Relaxed structures: Zn0.1875Cd0.8125Se/CdSe on Zn0.125Cd0.875Se(001)

Each layer is strained to the substrate's lattice, and an alloy is one quasirandom cell.

A superlattice of the two layers (Cd44Se48Zn4), relaxed in r2SCAN:
96
Lattice="8.5659 0 0 0 8.5659 0 0 0 36.5399" pbc="T T T"
Zn 0 0 0.719
Cd 0 4.283 0.675
Cd 4.283 0 0.761
Cd 4.283 4.283 0.751
Se 2.005 0 2.147
Se 6.561 0 2.147
Se 2.111 4.283 2.247
Se 6.455 4.283 2.247
Cd 2.055 2.115 3.745
Cd 6.511 2.115 3.745
Cd 2.055 6.451 3.745
Cd 6.511 6.451 3.745
Se 4.283 2.133 5.163
Se 4.283 6.433 5.163
Se 0 2.141 5.414
Se 0 6.425 5.414
Zn 0 0 6.697
Cd 4.283 0 6.696
Zn 0 4.283 6.711
Cd 4.283 4.283 6.695
Se 2.027 0 8.082
Se 6.539 0 8.082
Se 2.022 4.283 8.112
Se 6.544 4.283 8.112
Cd 2.069 2.125 9.646
Cd 6.497 2.125 9.646
Cd 2.069 6.441 9.646
Cd 6.497 6.441 9.646
Se 4.283 2.141 11.087
Se 4.283 6.425 11.087
Se 0 2.028 11.289
Se 0 6.537 11.289
Cd 4.283 0 12.637
Cd 4.283 4.283 12.63
Zn 0 0 12.691
Cd 0 4.283 12.684
Se 2.042 0 14.077
Se 6.523 0 14.077
Se 2.159 4.283 14.191
Se 6.407 4.283 14.191
Cd 2.125 2.107 15.68
Cd 6.441 2.107 15.68
Cd 2.125 6.459 15.68
Cd 6.441 6.459 15.68
Se 0 2.134 17.244
Se 4.283 2.119 17.208
Se 0 6.431 17.244
Se 4.283 6.447 17.208
Cd 4.283 4.283 18.734
Cd 0 0 18.802
Cd 4.283 0 18.782
Cd 0 4.283 18.786
Se 2.148 0 20.333
Se 6.418 0 20.333
Se 2.156 4.283 20.31
Se 6.409 4.283 20.31
Cd 2.146 2.148 21.868
Cd 6.42 2.148 21.868
Cd 2.146 6.418 21.868
Cd 6.42 6.418 21.868
Se 0 2.143 23.41
Se 4.283 2.142 23.42
Se 0 6.423 23.41
Se 4.283 6.424 23.42
Cd 0 0 24.959
Cd 4.283 0 24.966
Cd 0 4.283 24.959
Cd 4.283 4.283 24.965
Se 2.14 0 26.512
Se 6.425 0 26.512
Se 2.14 4.283 26.507
Se 6.426 4.283 26.507
Cd 2.144 2.145 28.058
Cd 6.422 2.145 28.058
Cd 2.144 6.421 28.058
Cd 6.422 6.421 28.058
Se 0 2.149 29.599
Se 4.283 2.157 29.61
Se 0 6.417 29.599
Se 4.283 6.409 29.61
Cd 0 0 31.13
Cd 4.283 0 31.133
Cd 0 4.283 31.156
Cd 4.283 4.283 31.187
Se 2.141 0 32.671
Se 6.425 0 32.671
Se 2.126 4.283 32.726
Se 6.44 4.283 32.726
Cd 2.117 2.117 34.247
Cd 6.449 2.117 34.247
Cd 2.117 6.448 34.247
Cd 6.449 6.448 34.247
Se 0 2.016 35.83
Se 4.283 2.139 35.757
Se 4.283 6.427 35.757
Se 0 6.55 35.83
